Relaxed structures: amorphous As45Sb20Ge5Te30

A learned potential made each cell by melting and quenching, and DFT then relaxed it at 0 K.

A cell of the glass, with its volume free (As44Ge5Sb20Te29), relaxed in r2SCAN+rVV10:
98
Lattice="14.4245 0 0 0 14.4245 0 0 0 14.4245" pbc="T T T"
Te 10.295 14.379 0.027
Te 5.26 5.514 0.222
Te 13.384 2.306 0.52
As 7.202 12.4 0.575
Sb 9.835 4.165 0.888
As 8.545 10.295 0.894
Ge 3.179 7.273 1.17
As 9.364 6.805 1.258
Te 0.706 8.993 1.272
Te 3.014 12.777 1.309
As 12.311 11.073 1.423
As 4.185 1.438 1.624
Te 13.129 5.966 1.638
Te 6.808 1.917 1.811
As 2.167 4.781 2.14
Sb 5.316 11.109 2.063
As 9.414 13.674 2.388
As 10.154 11.301 2.577
As 11.184 7.374 2.798
As 6.705 7.418 3.007
Sb 13.834 12.257 3.318
As 3.149 2.903 3.351
Te 11.465 0.514 3.482
As 1.283 1.236 3.6
Ge 0.204 5.054 3.57
Sb 9.074 3.873 3.678
Te 4.163 7.898 3.655
Sb 1.087 10.043 4.112
As 6.883 5.305 4.289
As 7.829 9.112 4.439
As 10.821 5.773 4.591
Te 13.864 2.78 4.696
As 13.617 8.267 4.843
Sb 4.735 0.758 4.926
As 0.939 6.624 5.304
As 12.379 11.583 5.415
As 9.179 13.072 5.547
As 2.213 0.269 5.744
As 11.485 13.861 5.907
Sb 4.183 5.322 6.038
Sb 9.501 7.682 5.953
As 6.002 9.26 6.108
Te 5.48 12.682 6.063
As 8.051 0.687 6.489
As 7.799 5.77 6.535
Te 5.603 2.816 6.763
As 1.939 2.393 6.935
Te 10.009 2.439 6.904
Te 0.222 11.381 6.878
As 0.159 5.425 7.299
As 5.863 7.042 7.335
Sb 13.206 8.947 7.44
Te 11.947 5.878 7.803
Ge 8.787 12.074 7.76
As 7.416 10.02 8.074
Te 2.989 9.289 8.179
Sb 14.043 2.312 8.332
As 5.47 13.427 8.601
Te 3.137 5.1 8.848
As 7.837 14.105 8.805
As 0.524 7.346 8.857
As 10.898 11.484 8.897
As 13.509 14.21 8.857
Sb 3.557 2.3 9.061
Sb 9.518 4.013 9.224
As 11.208 0.443 9.372
Sb 10.013 9.052 9.636
As 5.777 11.109 9.556
As 13.035 6.239 10.196
Te 7.027 3.135 10.328
Te 1.099 2.57 10.833
Te 5.899 7.127 10.822
Te 12.559 8.742 10.943
Sb 3.436 9.377 10.941
As 10.517 12.985 10.867
Te 11.257 2.552 11.01
As 7.572 11.876 11.164
Te 2.169 13.165 11.175
As 14.301 0.044 11.402
As 8.386 9.6 11.732
Sb 4.043 5.312 11.927
Te 12.769 12.087 11.891
As 1.324 10.862 12.049
Te 9.385 6.068 12.084
Sb 8.213 1.392 12.217
Te 1.96 7.258 12.236
Te 5.568 0.265 12.314
As 5.864 12.145 12.924
Sb 7.096 7.392 13.361
As 10.087 10.244 13.38
Te 3.124 2.184 13.73
Sb 11.04 7.675 13.7
As 7.51 3.314 14.123
Sb 0.456 0.032 14.26
Sb 1.024 4.068 14.263
Te 4.584 9.397 14.334
Ge 2.194 10.68 14.378
Ge 12.569 13.06 14.408

A cell of the glass, with its volume free (As46Ge5Sb20Te31), relaxed in r2SCAN+rVV10:
102
Lattice="14.5551 0 0 0 14.5551 0 0 0 14.5551" pbc="T T T"
Sb 10.686 3.464 0.097
Te 9.154 11.793 0.218
Te 3.077 1.818 0.305
Sb 0.416 3.432 0.325
Te 6.319 3.758 0.645
As 11.973 1.213 0.799
As 3.976 6.202 0.903
Te 13.257 10.132 0.919
As 2.566 8.255 1.284
As 12.922 12.712 1.336
Sb 6.216 0.029 1.436
Te 13.029 5.504 1.381
Te 5.732 11.797 1.504
As 10.34 7.764 2.25
As 1.019 0.391 2.347
Te 1.725 11.367 2.254
As 2.477 4.896 2.496
Sb 13.669 2.246 2.654
Te 8.724 14.375 2.702
As 1.05 6.943 2.882
Te 9.105 2.529 3.023
Te 5.554 6.784 2.952
As 4.017 8.945 3.194
Sb 8.674 9.654 3.265
As 14.451 12.961 3.283
Ge 3.927 12.209 3.404
As 9.103 6.019 3.55
As 4.472 0.068 3.591
Sb 12.495 8.711 3.685
As 2.392 1.22 4.303
Sb 11.365 4.979 4.511
Te 10.906 10.878 4.534
As 3.514 5.361 4.693
Te 2.205 8.259 4.99
Sb 7.088 12.163 5.069
Ge 8.475 7.766 5.226
Te 11.701 0.151 5.266
Te 0.967 4.316 5.284
As 4.75 3.256 5.383
As 7.003 4.291 5.403
As 4.561 11.263 5.639
As 1.91 13.778 5.681
Sb 5.946 0.237 5.806
As 8.439 2.334 5.864
Te 14.171 11.008 5.933
As 12.178 7.01 5.994
As 6.318 7.577 6.464
As 10.287 3.81 6.627
Ge 13.106 13.224 6.906
As 4.007 13.307 6.967
Sb 12.595 2.274 7.089
As 10.123 7.768 7.051
Sb 0.785 6.29 7.268
Te 8.451 11.485 7.44
As 3.725 3.232 7.644
As 7.037 5.455 7.577
Te 0.541 0.297 7.694
As 12.918 9.996 8.049
Sb 6.209 9.888 8.07
As 3.267 5.637 8.182
As 9.484 5.645 8.153
Te 2.983 9.291 8.377
Te 7.704 1.701 8.595
As 1.7 11.551 8.652
As 11.743 12.165 8.661
Te 13.609 4.797 9.061
Sb 5.81 3.577 9.35
Te 12.055 1.079 9.573
As 5.324 12.711 9.815
As 14.527 10.391 9.93
Te 0.929 3.187 10.286
Te 11.867 7.592 10.44
As 4.814 0.533 10.524
As 2.745 5.111 10.54
As 7.103 9.194 10.52
As 13.358 12.517 10.498
Ge 3.017 12.29 10.613
Sb 10.056 3.228 10.805
As 1.179 7.054 10.824
Te 8.771 13.002 10.845
Ge 3.086 8.608 10.917
Sb 10.213 9.927 10.922
Te 5.327 7.351 11.172
As 2.512 0.016 11.436
Te 8.202 5.49 11.477
Sb 6.55 11.556 11.935
As 12.233 11.163 12.231
As 12.094 4.052 12.421
Te 2.911 10.586 12.596
As 11.401 6.407 12.715
As 5.724 0.516 12.866
Sb 10.727 13.267 12.936
Te 8.958 1.78 12.972
Sb 13.566 1.382 13.202
As 4.884 2.888 13.185
Te 1.031 6.369 13.321
As 3.509 14.036 13.649
Sb 9.913 9.24 13.811
Te 14.547 13.344 13.886
As 13.267 7.343 14.033
Sb 8.251 5.725 14.257
Te 7.24 8.416 14.299

A cell of the glass, with its volume free (As44Ge5Sb20Te29), relaxed in r2SCAN+rVV10:
98
Lattice="14.3606 0 0 0 14.3606 0 0 0 14.3606" pbc="T T T"
Te 1.658 8.088 0.11
Te 4.531 11.754 0.064
As 9.838 9.456 0.252
As 13.36 10.755 0.645
As 0.507 12.691 0.622
Te 12.384 6.678 0.687
As 7.33 0.222 0.942
Te 1.706 2.205 1.083
As 8.257 11.078 1.223
Sb 3.368 4.648 1.272
As 8.462 6.21 1.387
Te 4.762 7.617 1.44
Te 11.175 13.783 1.409
As 5.027 13.892 1.498
Ge 6.582 2.464 1.67
As 8.655 3.772 1.888
Sb 2.395 11.222 1.915
Sb 14.143 8.02 2.506
As 9.68 12.243 2.923
Sb 14.155 13.969 2.875
As 6.84 7.107 3.01
Ge 7.479 9.505 2.971
As 8.176 14.169 3.239
Sb 14.125 4.281 3.366
As 1.578 6.222 3.437
As 5.221 2.114 3.745
As 10.71 6.189 3.848
Te 5.202 10.574 3.802
Te 2.454 13.352 3.82
Te 4.534 4.614 3.873
As 12.966 11.784 3.953
Te 11.038 8.806 4.214
Ge 8.852 3.468 4.318
Sb 5.847 13.256 4.276
As 11.127 2.387 4.633
As 8.741 9.985 4.993
Te 0.624 10.448 4.991
Te 0.837 2.375 5.162
As 7.141 1.963 5.29
As 12.664 5.516 5.269
As 8.842 5.663 5.404
Te 10.386 0.188 5.892
As 1.527 6.541 5.914
Sb 13.593 8.018 6.043
Ge 12.395 12.88 6.041
Te 3.401 8.395 6.082
As 11.947 3.592 6.614
As 5.697 7.04 6.553
As 7.442 8.85 6.807
Sb 2.57 3.779 6.9
Te 7.361 12.759 7.084
Te 6.351 3.549 7.248
As 5.787 10.661 7.217
Sb 1.97 11.748 7.345
As 9.912 4.773 7.424
Te 11.376 10.954 7.377
Te 0.056 13.865 7.493
As 5.239 14.201 8.149
Te 10.889 7.067 8.267
As 2.844 1.45 8.38
As 7.909 1.964 8.689
As 0.666 4.293 8.724
As 5.822 6.802 9.014
Te 0.678 9.993 9.217
Ge 13.055 12.108 9.543
Sb 8.35 7.908 9.556
As 4.255 8.635 9.65
As 5.845 10.57 9.685
Te 10.847 14.159 9.661
As 4.461 2.794 9.753
Sb 9.385 11.691 9.803
Te 4.009 12.527 9.824
As 0.986 2.144 9.947
As 1.835 6.095 9.876
As 6.177 0.977 10.165
As 9.346 3.336 10.203
Sb 12.33 5.024 10.447
Te 11.509 10.047 10.945
As 14.177 6.877 11.152
Sb 8.326 5.581 11.271
As 2.775 2.742 11.563
Te 0.12 13.45 11.582
Sb 1.595 11.101 11.776
As 2.957 5.15 11.884
Te 4.217 8.442 12.238
As 10.715 6.192 12.291
Te 8.246 12.7 12.285
Te 13.152 2.949 12.435
Sb 10.521 0.022 12.531
Te 8.699 2.333 12.565
Te 7.753 9.057 12.959
As 14.187 9.451 13.093
Sb 0.612 5.522 13.358
Sb 11.29 11.478 13.458
Sb 6.514 6.555 13.699
Sb 3.764 1.124 13.903
Sb 11.039 4.092 13.959
As 5.297 3.397 14.18

A cell of the glass, with its volume free (As46Ge5Sb20Te31), relaxed in r2SCAN+rVV10:
102
Lattice="14.5601 0 0 0 14.5601 0 0 0 14.5601" pbc="T T T"
As 5.026 14.33 0.202
As 10.363 2.293 0.353
Sb 2.243 5.964 0.443
Te 3.984 3.673 0.675
As 8.489 3.854 0.727
Sb 12.927 5.462 0.72
As 4.174 9.492 0.659
As 2.741 11.53 0.983
Te 1.086 0.459 1.321
Ge 9.137 0.461 1.566
As 12.295 2.99 1.762
Te 10.171 11.033 1.772
Te 14.164 9.099 1.929
As 6.473 11.693 1.955
As 4.38 13.007 2.213
Te 10.556 6.681 2.435
Te 6.785 1.156 2.631
Te 7.347 8.089 2.588
As 0.887 6.034 2.771
As 12.454 13.803 2.78
As 5.269 9.719 2.895
As 10.055 13.332 3.185
Sb 3.59 2.664 3.297
Ge 12.188 8.331 3.513
Te 1.006 3.61 3.709
As 1.558 9.447 3.687
Sb 9.658 3.836 3.932
As 5.02 4.831 3.921
As 2.748 7.21 3.931
As 10.933 10.345 4.169
Ge 7.009 3.315 4.313
As 13.598 12.3 4.474
As 1.133 13.693 4.475
As 12.394 0.927 4.646
As 8.979 9.042 5.076
Te 9.839 1.268 5.187
As 7.31 10.859 5.201
Te 2.857 12.087 5.599
Te 13.322 7.399 5.666
As 0.379 9.492 5.859
As 2.024 6.279 6.102
As 0.822 0.851 6.246
Te 10.247 5.395 6.182
As 12.234 13.518 6.155
Te 6.423 7.161 6.281
Sb 4.422 5.074 6.596
As 8.402 12.477 6.713
Te 6.806 2.53 6.757
Te 14.103 3.714 7.008
As 2.268 8.476 7.182
Te 6.224 13.847 7.157
As 3.033 0.826 7.321
Sb 5.899 9.793 7.268
Te 10.256 9.541 7.511
As 13.734 14.42 7.867
Sb 8.132 5.208 8.044
Sb 12.048 1.989 8.089
Te 1.65 11.861 8.06
Sb 2.406 2.962 8.817
Sb 8.166 10.82 8.911
Sb 13.14 5.363 9.086
As 0.641 8.351 9.084
As 4.988 12.476 9.155
Sb 9.938 7.177 9.32
As 2.91 13.801 9.28
Te 10.199 13.932 9.464
As 5.44 5.175 9.84
Sb 7.698 0.94 9.882
As 0.978 6.111 9.995
Te 9.681 3.93 10.34
Te 12.522 10.537 10.37
Te 4.717 2.763 10.584
Te 4.441 8.942 10.582
As 1.921 9.744 10.703
Sb 13.904 13.247 10.738
Te 0.797 1.666 10.815
Sb 12.785 2.974 10.751
Te 7.854 8.188 10.832
Te 6.27 13.464 11.231
As 11.67 14.552 11.546
Sb 3.973 6.351 11.59
As 8.936 1.946 12.049
As 12.084 7.148 11.981
As 7.617 5.275 12.242
Ge 0.004 6.667 12.191
Sb 10.303 10.578 12.238
Ge 13.693 10.009 12.749
As 1.207 8.721 12.842
As 11.411 5.061 13.11
Te 3.463 12.666 13.241
As 7.12 3.023 13.33
Te 14.394 12.363 13.52
As 0.437 4.675 13.584
Sb 11.223 12.949 13.708
As 11.78 8.869 13.789
Sb 2.937 1.197 13.897
Te 5.947 6.632 13.896
Te 8.406 13.686 13.951
As 9.306 5.891 14.054
As 6.05 10.764 14.23
Sb 7.874 8.796 14.397
Te 13.495 1.523 14.477

A cell of the glass, with its volume free (As44Ge5Sb20Te29), relaxed in r2SCAN+rVV10:
98
Lattice="14.3634 0 0 0 14.3634 0 0 0 14.3634" pbc="T T T"
As 7.012 13.814 -0.001
Sb 3.233 9.518 0.324
As 5.816 4.682 0.606
As 13.722 2.448 0.867
As 13.35 13.314 0.905
As 2.81 12.143 0.99
Sb 10.949 12.064 0.976
As 7.921 5.999 1.145
As 5.048 0.569 1.183
Te 9.756 8.561 1.246
Ge 6.639 2.496 1.262
Te 6.381 10.669 1.458
As 0.496 11.432 1.474
As 12.147 9.745 1.619
As 9.766 1.252 1.768
Sb 10.91 3.763 1.815
Te 13.397 6.655 1.85
As 7.836 12.742 2.119
As 2.434 4.648 2.609
As 5.112 7.53 2.554
As 4.883 5.057 2.864
Ge 0.006 1.87 3.169
Te 2.684 2.085 3.271
Ge 13.491 13.919 3.281
As 6.21 14.299 3.287
Te 8.903 5.047 3.508
Sb 7.958 2.178 3.624
Te 3.046 8.616 3.765
As 12.085 10.223 4.049
Te 0.738 12.09 4.211
As 12.356 6.642 4.253
As 6.772 7.853 4.329
Sb 10.197 8.322 4.258
As 13.908 8.583 4.447
Te 11.201 13.846 4.519
Te 12.904 3.363 4.643
Sb 5.71 10.378 4.779
Te 4.327 13.595 5.043
Te 1.886 5.392 5.086
As 5.866 4.183 5.67
Te 8.327 11.156 5.696
As 7.94 13.781 5.983
Ge 5.605 6.646 6.12
Sb 10.989 1.691 6.261
As 3.311 7.734 6.282
Sb 3.372 3.365 6.48
As 14.327 8.868 6.912
Te 14.055 13.082 6.94
Ge 5.837 13.989 7.208
As 1.756 0.257 7.304
As 7.374 3.125 7.337
Te 10.677 8.376 7.285
Te 4.471 10.032 7.299
As 12.469 10.482 7.276
As 0.488 2.4 7.513
As 12.901 6.961 7.652
As 9.305 0.08 7.914
As 10.187 12.211 8.053
Te 7.042 7.373 8.202
As 12.73 1.482 8.35
As 5.527 1.847 8.329
As 11.69 3.676 8.915
Te 3.169 4.915 8.853
Sb 8.226 4.964 9.169
Sb 1.058 10.999 9.634
Sb 5.388 12.701 9.566
As 12.765 10.448 9.721
As 11.887 12.798 9.736
Te 1.921 8.284 9.76
Te 8.195 11.222 9.778
Te 2.586 14.242 9.788
Sb 1.477 2.893 10.016
As 12.916 7.179 10.15
As 13.515 4.7 10.301
Te 6.432 0.794 10.582
Te 10.053 2.512 10.591
Te 10.358 7.198 10.85
Sb 5.252 7.046 11.007
Te 6.51 4.524 11.37
Sb 9.82 12.885 11.47
Te 13.891 0.648 11.612
As 1.298 7.299 12.119
As 4.186 10.359 12.317
Sb 0.625 11.542 12.418
As 12.768 4.433 12.61
Te 7.351 7.996 12.68
Sb 11.697 1.973 12.84
Sb 6.802 10.774 12.93
Te 10.924 10.752 12.85
As 3.072 12.522 12.881
Te 2.784 2.991 13.296
Te 3.552 6.534 13.264
Sb 11.269 6.761 13.665
As 0.754 9.178 13.668
Sb 1.108 0.798 14.026
As 9.482 4.779 13.999
As 8.331 1.565 14.097
Sb 0.589 4.631 14.281

A cell of the glass, with its volume free (As46Ge5Sb20Te31), relaxed in r2SCAN+rVV10:
102
Lattice="14.5654 0 0 0 14.5654 0 0 0 14.5654" pbc="T T T"
As 9.418 8.094 0.27
As 13.148 8.234 0.378
As 13.283 0.7 0.471
Te 4.041 2.136 0.622
Te 4.674 12.391 0.813
As 10.194 10.353 0.864
As 0.328 2.438 1.228
As 13.136 4.219 1.318
Ge 0.847 8.775 1.294
Sb 6.95 8.551 1.379
Sb 7.329 11.464 1.393
Sb 6.431 0.767 1.498
Te 14.292 13.037 1.516
As 1.764 6.475 1.643
Te 9.923 13.899 1.878
Te 9.863 6.422 2.21
Sb 2.453 14.114 2.291
Ge 11.986 0.769 2.597
Te 7.687 2.876 2.936
Te 4.18 9.4 2.925
Te 14.124 6.016 2.994
Te 11.596 10.211 3.035
Te 11.523 3.325 3.241
As 0.831 1.596 3.506
As 4.926 0.072 3.585
Te 5.14 5.318 3.606
Ge 3.189 7.096 3.571
Te 0.311 9.905 3.679
As 3.244 3.456 4.114
Sb 13.725 14.12 4.36
Sb 10.503 7.957 4.504
As 6.191 12.754 4.602
As 1.861 13.107 4.676
Te 8.04 9.278 4.927
As 8.406 13.835 5.022
Sb 13.991 3.555 5.124
Sb 2.647 10.575 5.298
As 4.674 1.792 5.392
Te 8.903 5.238 5.493
Sb 7.758 1.832 5.603
As 1.877 6.942 5.681
Te 10.57 1.705 6.11
As 1.989 4.475 6.055
Ge 3.167 14.526 6.232
Sb 6.374 6.598 6.308
As 11.245 11.981 6.413
Te 13.66 1.396 6.858
Te 5.02 12.819 6.979
As 8.941 12.67 7.14
Te 12.554 5.448 7.154
Te 3.708 7.989 7.242
As 10.981 9.656 7.335
Te 0.456 11.134 7.364
As 8.468 9.864 7.545
Sb 10.182 4.021 7.783
Te 5.684 4.219 7.799
As 1.693 0.275 8.155
Sb 3.002 4.613 8.578
Te 8.156 7.366 8.637
As 12.143 12.713 8.646
As 10.081 14.173 8.779
Te 6.77 0.577 8.91
Te 14.512 7.792 9.08
Sb 2.017 12.413 9.348
Te 5.753 10.591 9.611
Sb 3.243 1.863 9.689
Sb 14.18 4.989 9.671
As 11.626 10.477 9.656
As 6.005 8.05 10.106
As 14.065 0.718 10.227
As 9.247 10.858 10.184
As 2.01 8.797 10.38
Ge 11.682 4.216 10.604
As 7.351 4.256 10.76
As 8.109 1.879 10.859
As 9.145 13.222 10.853
As 5.109 14.318 10.856
As 11.738 1.063 11.054
As 0.017 13 11.084
Sb 3.096 6.638 11.564
As 5.193 3.51 11.815
Sb 1.296 1.926 11.877
Te 10.777 6.361 11.878
As 7.252 7.93 12.22
As 0.688 9.655 12.282
Sb 5.27 11.803 12.253
As 11.187 13.59 12.345
As 6.259 1.312 12.442
As 8.953 9.827 12.437
As 12.403 2.817 12.647
Te 0.693 5.538 12.621
As 13.725 7.753 12.592
Te 1.916 13.871 12.773
Sb 8.53 5.134 13.034
As 7.761 11.85 13.322
As 5.632 9.085 13.632
Sb 9.211 0.146 13.811
Te 12.336 10.467 13.827
As 3.601 7.735 13.977
Te 10.228 2.908 14.14
As 2.287 9.848 14.119
Te 5.41 4.393 14.328
